Relaxed structures: Cmcm Fe3Al2Si4(001) on I-42d CuGaTe2(103)

3 cells of Fe3Al2Si4(001) on 1 of CuGaTe2(103), with [110] along [010]; the film is strained by +3.9% and −5.0% in the plane and +0.1% along its normal. The learned potential PET-MAD placed the film on the substrate, for up to three pairs of terminations. DFT then relaxed up to 6 Å on each side of the interface, with the rest of the substrate held and the rest of the film rigid, and the same atoms of each slab alone.

The interface (18 Al, 14 Cu, 27 Fe, 14 Ga, 36 Si and 28 Te atoms), relaxed in r2SCAN+rVV10:
137
Lattice="6.003 0 0 -3.0015 10.8125 0 0 0 50.4" pbc="T T F"
Te -1.651 6.221 6.558
Te 4.419 2.009 7.394
Ga -0.498 4.366 7.696
Te 1.428 8.632 8.304
Ga 5.609 0.08 8.62
Cu 3.094 6.653 8.744
Te 1.583 4.574 9.27
Cu 3.085 2.483 9.573
Te 1.605 0.454 10.2
Ga 0.019 9.018 10.489
Te -1.593 7 10.931
Ga 0.019 4.947 11.356
Te 4.501 2.816 11.708
Cu 0 0.785 12.179
Te 1.57 9.519 12.595
Cu 3.002 7.441 13.01
Te 1.501 5.42 13.464
Ga 3.002 3.285 13.841
Te 1.432 1.206 14.256
Ga 0 9.941 14.672
Te -1.501 7.805 15.049
Cu 0 5.784 15.503
Te 4.571 3.706 15.918
Cu 0 1.628 16.334
Te 1.501 10.42 16.787
Ga 3.002 8.284 17.164
Te 1.432 6.206 17.58
Ga 3.002 4.128 17.995
Te 1.501 1.992 18.372
Cu 0 10.784 18.826
Te -1.432 8.705 19.241
Cu 0 6.627 19.657
Te 4.502 4.606 20.11
Ga 0 2.471 20.488
Te 4.433 0.393 20.903
Ga 3.002 9.127 21.318
Te 1.501 6.991 21.695
Cu 3.002 4.97 22.149
Te 1.57 2.892 22.564
Cu 3.002 0.814 22.98
Te -1.501 9.606 23.433
Ga 0 7.47 23.811
Te 4.397 5.406 24.2
Ga -0.074 3.333 24.605
Te 4.537 1.126 24.947
Cu 2.876 9.78 25.419
Te 1.405 7.82 26.035
Cu 2.953 5.831 26.214
Ga 2.704 1.546 26.796
Te 1.41 3.863 26.768
Te -1.303 10.031 27.333
Te 4.19 6.067 28.461
Te 4.402 2.045 28.746
Cu 0.131 4.327 29.02
Ga 2.08 9.157 28.982
Cu 0.729 0.699 29.154
Al 0.423 6.851 29.963
Al -0.402 10.191 30.115
Al 1.774 2.865 30.182
Fe 3.982 4.036 30.287
Fe 2.874 7.342 30.315
Fe 4.777 0.236 30.476
Si 2.125 5.234 31.018
Si -2.583 9.532 31.339
Si -0.621 2.365 31.436
Fe 1.102 0.916 31.637
Fe 0.108 4.507 31.587
Si -1.654 5.959 31.617
Si 1.229 8.719 31.631
Fe -0.901 8.103 31.657
Si 3.252 1.433 31.857
Fe 3.897 3.705 32.781
Fe 2.887 7.435 32.824
Fe 4.9 0.114 32.863
Al 1.578 3.05 32.939
Al 0.662 6.521 32.901
Al -0.443 10.113 33.005
Si -0.243 4.387 33.936
Si 0.795 0.795 33.965
Si -1.201 7.943 33.966
Si 3.67 5.67 34.137
Si 4.707 2.059 34.155
Si 2.722 9.272 34.19
Al 2.861 3.467 35.142
Al 1.845 7.078 35.139
Al 0.872 10.674 35.161
Fe 0.57 2.687 35.335
Fe -0.439 6.258 35.337
Fe -1.414 9.887 35.351
Si 0.052 0.521 36.564
Si 2.215 1.321 36.558
Fe 4.351 1.958 36.561
Si -0.949 4.125 36.564
Si 1.214 4.925 36.558
Fe 3.351 5.562 36.561
Si -1.949 7.729 36.564
Si 0.214 8.529 36.558
Fe 2.35 9.166 36.561
Fe 0.577 2.682 37.797
Fe -0.423 6.286 37.797
Fe -1.424 9.89 37.797
Al 2.86 3.471 37.954
Al 1.859 7.076 37.954
Al 0.859 10.68 37.954
Si 4.686 2.068 38.958
Si 3.685 5.672 38.958
Si 2.685 9.276 38.958
Si 0.797 0.782 39.133
Si -0.204 4.386 39.133
Si -1.204 7.99 39.133
Al 1.618 2.977 40.154
Al 0.618 6.581 40.154
Al -0.383 10.185 40.154
Fe 4.893 0.171 40.287
Fe 3.893 3.776 40.287
Fe 2.892 7.38 40.287
Fe 1.125 0.894 41.51
Si 3.266 1.516 41.53
Si -0.534 2.351 41.507
Fe 0.125 4.498 41.51
Si 2.265 5.12 41.53
Si -1.534 5.956 41.507
Fe -0.876 8.102 41.51
Si 1.265 8.724 41.53
Si -2.535 9.56 41.507
Fe 4.927 0.14 42.712
Fe 3.927 3.745 42.712
Fe 2.926 7.349 42.712
Al 1.656 3.001 43.084
Al 0.655 6.605 43.084
Al -0.345 10.209 43.084
Si 0.742 0.78 43.918
Si 4.409 1.948 43.862
Si -0.259 4.384 43.918
Si 3.408 5.552 43.862
Si -1.259 7.988 43.918
Si 2.408 9.156 43.862

The strained slab of Cmcm Fe3Al2Si4(001) alone (18 Al, 27 Fe and 36 Si atoms), relaxed in r2SCAN+rVV10:
81
Lattice="6.003 0 0 -3.0015 10.8125 0 0 0 26.88" pbc="T T F"
Al 1.633 3.132 6.531
Al 0.63 6.739 6.53
Al -0.368 10.341 6.531
Fe 4.904 0.246 6.88
Fe 3.903 3.85 6.881
Fe 2.902 7.454 6.88
Si -0.487 2.418 7.703
Si 2.281 5.272 7.747
Si -1.489 6.022 7.706
Si -2.489 9.626 7.704
Si 3.283 1.668 7.753
Si 1.282 8.876 7.753
Fe 1.171 0.976 7.981
Fe 0.17 4.58 7.98
Fe -0.83 8.185 7.981
Fe 4.941 0.259 9.186
Fe 3.94 3.863 9.186
Fe 2.94 7.468 9.186
Al 1.66 3.064 9.306
Al 0.66 6.667 9.306
Al -0.342 10.272 9.306
Si 0.834 0.866 10.3
Si -0.166 4.47 10.3
Si -1.166 8.074 10.3
Si 4.745 2.162 10.497
Si 3.745 5.766 10.497
Si 2.744 9.37 10.497
Al 2.915 3.571 11.496
Al 1.914 7.176 11.496
Al 0.914 10.78 11.496
Fe 0.624 2.764 11.687
Fe -0.377 6.369 11.687
Fe -1.377 9.973 11.687
Si 0.106 0.619 12.914
Si 2.269 1.42 12.908
Fe 4.406 2.057 12.911
Si -0.894 4.223 12.914
Si 1.268 5.024 12.908
Fe 3.405 5.661 12.911
Si -1.895 7.828 12.914
Si 0.268 8.628 12.908
Fe 2.405 9.265 12.911
Fe 0.632 2.78 14.146
Fe -0.369 6.385 14.146
Fe -1.369 9.989 14.146
Al 2.914 3.57 14.303
Al 1.913 7.174 14.303
Al 0.913 10.779 14.303
Si 4.74 2.167 15.307
Si 3.739 5.771 15.307
Si 2.739 9.375 15.307
Si 0.851 0.88 15.482
Si -0.15 4.485 15.482
Si -1.15 8.089 15.482
Al 1.673 3.076 16.504
Al 0.672 6.68 16.504
Al -0.328 10.284 16.504
Fe 4.947 0.27 16.636
Fe 3.947 3.874 16.636
Fe 2.946 7.479 16.636
Fe 1.179 0.993 17.86
Si 3.32 1.614 17.88
Si -0.48 2.45 17.856
Fe 0.179 4.597 17.86
Si 2.32 5.218 17.88
Si -1.48 6.054 17.856
Fe -0.822 8.201 17.86
Si 1.319 8.823 17.88
Si -2.481 9.659 17.856
Fe 4.981 0.239 19.062
Fe 3.981 3.843 19.062
Fe 2.98 7.448 19.062
Al 1.71 3.1 19.434
Al 0.71 6.704 19.434
Al -0.291 10.308 19.434
Si 4.463 2.047 20.212
Si 3.462 5.651 20.212
Si 2.462 9.255 20.212
Si 0.796 0.878 20.268
Si -0.205 4.483 20.268
Si -1.205 8.087 20.268

The interface (18 Al, 14 Cu, 27 Fe, 14 Ga, 36 Si and 28 Te atoms), relaxed in r2SCAN+rVV10:
137
Lattice="6.003 0 0 -3.0015 10.8125 0 0 0 50.4" pbc="T T F"
Te 1.122 4.409 6.604
Te 1.323 0.421 7.386
Cu 2.823 5.943 7.35
Cu 2.476 2.634 7.818
Ga -0.434 9.448 8.604
Te -1.478 7.041 8.697
Ga 0.08 4.872 8.923
Te 4.49 2.782 9.348
Cu 0.183 0.795 9.669
Te 1.598 9.581 10.226
Cu 2.935 7.433 10.685
Te 1.489 5.373 11.106
Ga 3.028 3.264 11.472
Te 1.432 1.206 11.897
Ga 0 9.941 12.312
Te -1.501 7.805 12.689
Cu 0 5.784 13.143
Te 4.571 3.706 13.559
Cu 0 1.628 13.974
Te 1.501 10.42 14.427
Ga 3.002 8.284 14.805
Te 1.432 6.206 15.22
Ga 3.002 4.128 15.635
Te 1.501 1.992 16.013
Cu 0 10.784 16.466
Te -1.432 8.705 16.882
Cu 0 6.627 17.297
Te 4.502 4.606 17.751
Ga 0 2.471 18.128
Te 4.433 0.393 18.543
Ga 3.002 9.127 18.959
Te 1.501 6.991 19.336
Cu 3.002 4.97 19.789
Te 1.57 2.892 20.205
Cu 3.002 0.814 20.62
Te -1.501 9.606 21.074
Ga 0 7.47 21.451
Te 4.433 5.392 21.866
Ga 0 3.314 22.282
Te 4.502 1.178 22.659
Cu 3.002 9.97 23.113
Te 1.57 7.891 23.528
Cu 3.1 5.898 23.993
Te 1.561 3.875 24.349
Ga 2.905 1.651 24.666
Te -1.525 10.328 25.115
Ga 0.035 8.237 25.717
Cu -0.123 4.207 26.176
Te -1.602 6.228 26.202
Te 4.611 2.06 26.569
Cu 3 10.804 27.11
Te 1.655 8.727 27.754
Te 0.975 4.019 28.716
Ga 3.067 6.49 28.677
Te 2.092 0.121 28.834
Ga 3.779 2.804 28.953
Al 0.133 1.656 30.038
Al -0.834 5.441 30.134
Al -1.692 8.665 30.073
Fe 2.917 4.615 30.238
Fe 1.992 8.036 30.277
Fe 3.894 0.995 30.466
Si 2.581 10.252 31.261
Si 1.356 6.009 31.395
Si 0.403 9.53 31.427
Fe 1.692 0.217 31.518
Si 2.378 2.386 31.516
Si 4.555 3.206 31.524
Fe 0.698 3.813 31.491
Fe -0.328 7.412 31.604
Si 3.534 6.787 31.669
Fe 2.928 4.537 32.712
Fe 3.909 0.907 32.797
Fe 1.901 8.133 32.763
Al 0.175 1.664 32.863
Al -0.774 5.322 32.921
Al -1.83 8.984 32.893
Si 2.016 0.321 33.901
Si 1.034 3.896 33.864
Si -0.003 7.536 33.9
Si 3.117 2.617 34.098
Si 2.087 6.228 34.086
Si 1.096 9.827 34.109
Al 4.94 1.209 35.089
Al 3.925 4.821 35.091
Al 2.928 8.42 35.088
Fe 1.22 2.024 35.259
Fe 0.217 5.603 35.258
Fe -0.793 9.226 35.275
Si 2.737 0.559 36.495
Fe 3.44 2.726 36.492
Si -0.426 3.363 36.489
Si 1.737 4.164 36.495
Fe 2.44 6.33 36.492
Si -1.427 6.967 36.489
Si 0.736 7.768 36.495
Fe 1.439 9.934 36.492
Si -2.427 10.572 36.489
Fe 1.211 2.002 37.728
Fe 0.211 5.607 37.728
Fe -0.79 9.211 37.728
Al 4.932 1.213 37.885
Al 3.931 4.817 37.885
Al 2.931 8.421 37.885
Si 3.106 2.616 38.889
Si 2.105 6.221 38.889
Si 1.105 9.825 38.889
Si 1.992 0.298 39.064
Si 0.992 3.902 39.064
Si -0.009 7.507 39.064
Al 0.17 1.707 40.086
Al -0.831 5.311 40.086
Al -1.831 8.915 40.086
Fe 3.899 0.908 40.218
Fe 2.898 4.513 40.218
Fe 1.898 8.117 40.218
Fe 1.664 0.186 41.441
Si 2.322 2.333 41.437
Fe 0.663 3.79 41.441
Si 1.322 5.937 41.437
Fe -0.337 7.395 41.441
Si 0.321 9.541 41.437
Si 4.526 3.169 41.461
Si 3.525 6.773 41.461
Si 2.525 10.377 41.461
Fe 3.865 0.94 42.643
Fe 2.864 4.544 42.643
Fe 1.864 8.148 42.643
Al 0.132 1.683 43.015
Al -0.868 5.287 43.015
Al -1.869 8.891 43.015
Si 2.047 0.3 43.849
Si 3.383 2.736 43.793
Si 1.047 3.905 43.849
Si 2.382 6.34 43.793
Si 0.046 7.509 43.849
Si 1.382 9.945 43.793

The interface (18 Al, 14 Cu, 27 Fe, 14 Ga, 36 Si and 28 Te atoms), relaxed in r2SCAN+rVV10:
137
Lattice="6.003 0 0 -3.0015 10.8125 0 0 0 51.2" pbc="T T F"
Te -1.651 6.221 6.737
Te 4.419 2.009 7.574
Ga -0.498 4.366 7.875
Te 1.428 8.632 8.484
Ga 5.609 0.08 8.8
Cu 3.094 6.653 8.923
Te 1.583 4.574 9.449
Cu 3.085 2.483 9.752
Te 1.605 0.454 10.38
Ga 0.019 9.018 10.669
Te -1.593 7 11.111
Ga 0.019 4.947 11.536
Te 4.501 2.816 11.888
Cu 0 0.785 12.359
Te 1.57 9.519 12.774
Cu 3.002 7.441 13.19
Te 1.501 5.42 13.643
Ga 3.002 3.285 14.021
Te 1.432 1.206 14.436
Ga 0 9.941 14.851
Te -1.501 7.805 15.229
Cu 0 5.784 15.682
Te 4.571 3.706 16.098
Cu 0 1.628 16.513
Te 1.501 10.42 16.967
Ga 3.002 8.284 17.344
Te 1.432 6.206 17.759
Ga 3.002 4.128 18.175
Te 1.501 1.992 18.552
Cu 0 10.784 19.005
Te -1.432 8.705 19.421
Cu 0 6.627 19.836
Te 4.502 4.606 20.29
Ga 0 2.471 20.667
Te 4.433 0.393 21.082
Ga 3.002 9.127 21.498
Te 1.501 6.991 21.875
Cu 3.002 4.97 22.329
Te 1.57 2.892 22.744
Cu 3.002 0.814 23.159
Te -1.501 9.606 23.613
Ga 0 7.47 23.99
Te 4.415 5.432 24.517
Ga -0.052 3.286 24.787
Te 4.446 1.187 25.268
Cu 2.928 9.997 25.532
Te 1.591 7.895 26.002
Te 1.754 3.63 26.673
Cu 2.981 5.891 26.739
Te -1.619 10.408 27.555
Ga 3.19 1.525 27.673
Ga 0.111 8.43 28.087
Cu 1.113 5.22 28.545
Te -1.857 6.883 28.898
Te -0.909 3.55 29.372
Si 4.006 0.74 29.94
Si 1.558 8.872 29.937
Cu -2.719 10.636 29.876
Si 2.597 4.507 30.108
Al 1.771 2.245 30.744
Al 0.845 6.25 30.798
Fe 3.476 8.276 30.885
Fe 4.457 5.495 31.023
Al -0.574 9.691 31.026
Fe 5.486 1.858 31.204
Si 2.068 10.351 32.033
Si 0.132 4.064 32.18
Fe 3.275 1.007 32.308
Si 3.96 3.215 32.318
Si -0.868 7.502 32.347
Fe 1.244 8.256 32.28
Fe 2.269 4.612 32.372
Si 2.909 6.734 32.395
Si 1.099 0.53 32.576
Fe 4.516 5.346 33.539
Fe -2.507 9.028 33.459
Fe 5.473 1.791 33.606
Al 1.761 2.645 33.719
Al 0.775 6.12 33.707
Al -0.185 9.748 33.698
Si 3.585 1.156 34.694
Si 2.624 4.768 34.716
Si 1.632 8.361 34.657
Si 4.698 3.471 34.927
Si 3.708 7.081 34.873
Si 2.673 10.682 34.888
Al 0.52 2.068 35.896
Al -0.481 5.672 35.896
Al -1.481 9.276 35.896
Fe 2.801 2.852 36.054
Fe 1.8 6.457 36.054
Fe 0.8 10.061 36.054
Si 2.167 0.616 37.285
Si 4.33 1.417 37.291
Fe -0.971 3.583 37.288
Si 1.166 4.221 37.285
Si 3.329 5.021 37.291
Fe -1.971 7.188 37.288
Si 0.166 7.825 37.285
Si 2.329 8.625 37.291
Fe -2.971 10.792 37.288
Fe 2.804 2.86 38.523
Fe 1.803 6.464 38.523
Fe 0.802 10.068 38.523
Al 0.521 2.07 38.68
Al -0.479 5.674 38.68
Al -1.48 9.278 38.68
Si 4.7 3.473 39.681
Si 3.7 7.078 39.681
Si 2.699 10.682 39.681
Si 3.576 1.152 39.868
Si 2.576 4.757 39.868
Si 1.575 8.361 39.868
Al 1.767 2.562 40.907
Al 0.767 6.166 40.907
Al -0.234 9.77 40.907
Fe 5.489 1.761 40.983
Fe 4.488 5.366 40.983
Fe 3.487 8.97 40.983
Fe 3.267 1.062 42.221
Fe 2.267 4.667 42.221
Fe 1.266 8.271 42.221
Si 1.148 0.391 42.359
Si 3.947 3.226 42.393
Si 0.147 3.995 42.359
Si 2.946 6.83 42.393
Si -0.854 7.599 42.359
Si 1.946 10.434 42.393
Fe -0.458 1.81 43.317
Fe -1.458 5.415 43.317
Fe -2.459 9.019 43.317
Al 1.763 2.544 43.846
Al 0.762 6.148 43.846
Al -0.238 9.752 43.846
Si 3.817 1.169 44.515
Si 2.817 4.774 44.515
Si 1.816 8.378 44.515

The strained slab of Cmcm Fe3Al2Si4(001) alone (18 Al, 27 Fe and 36 Si atoms), relaxed in r2SCAN+rVV10:
81
Lattice="6.003 0 0 -3.0015 10.8125 0 0 0 28" pbc="T T F"
Si 3.908 1.173 6.717
Si 2.909 4.773 6.717
Si 1.907 8.379 6.717
Al 1.828 2.527 7.321
Al 0.83 6.13 7.322
Al -0.171 9.736 7.321
Fe -0.391 1.822 7.969
Fe -1.391 5.426 7.969
Fe -2.392 9.03 7.968
Si 1.237 0.392 8.776
Si 0.236 3.996 8.778
Si -0.764 7.601 8.774
Si 4.021 3.246 8.905
Si 3.022 6.851 8.909
Si 2.021 10.454 8.908
Fe 3.329 1.074 9.04
Fe 2.328 4.678 9.04
Fe 1.328 8.282 9.04
Fe 5.507 1.762 10.294
Al 1.776 2.559 10.334
Fe 4.507 5.366 10.294
Al 0.775 6.164 10.334
Fe 3.506 8.97 10.294
Al -0.226 9.767 10.334
Si 3.603 1.153 11.387
Si 2.603 4.757 11.387
Si 1.602 8.361 11.387
Si 4.699 3.467 11.606
Si 3.699 7.071 11.606
Si 2.698 10.676 11.606
Al 0.536 2.067 12.608
Al -0.464 5.672 12.608
Al -1.465 9.276 12.608
Fe 2.817 2.852 12.767
Fe 1.817 6.456 12.767
Fe 0.816 10.06 12.767
Si 2.184 0.616 13.997
Si 4.346 1.416 14.003
Fe -0.954 3.583 14.001
Si 1.183 4.22 13.997
Si 3.346 5.02 14.003
Fe -1.954 7.187 14.001
Si 0.182 7.824 13.997
Si 2.345 8.624 14.003
Fe -2.955 10.791 14.001
Fe 2.82 2.859 15.236
Fe 1.82 6.463 15.236
Fe 0.819 10.068 15.236
Al 0.538 2.069 15.393
Al -0.463 5.674 15.393
Al -1.463 9.278 15.393
Si 4.717 3.473 16.393
Si 3.716 7.077 16.393
Si 2.716 10.681 16.393
Si 3.593 1.152 16.581
Si 2.592 4.756 16.581
Si 1.592 8.36 16.581
Al 1.784 2.561 17.62
Al 0.783 6.165 17.62
Al -0.217 9.77 17.62
Fe 5.505 1.761 17.696
Fe 4.505 5.365 17.696
Fe 3.504 8.969 17.696
Fe 3.284 1.062 18.934
Fe 2.283 4.666 18.934
Fe 1.283 8.27 18.934
Si 1.164 0.39 19.072
Si 3.963 3.225 19.105
Si 0.164 3.994 19.072
Si 2.963 6.829 19.105
Si -0.837 7.598 19.072
Si 1.962 10.433 19.105
Fe -0.441 1.81 20.03
Fe -1.442 5.414 20.03
Fe -2.442 9.018 20.03
Al 1.779 2.543 20.559
Al 0.779 6.147 20.559
Al -0.222 9.751 20.559
Si 3.834 1.169 21.227
Si 2.833 4.773 21.227
Si 1.833 8.377 21.227
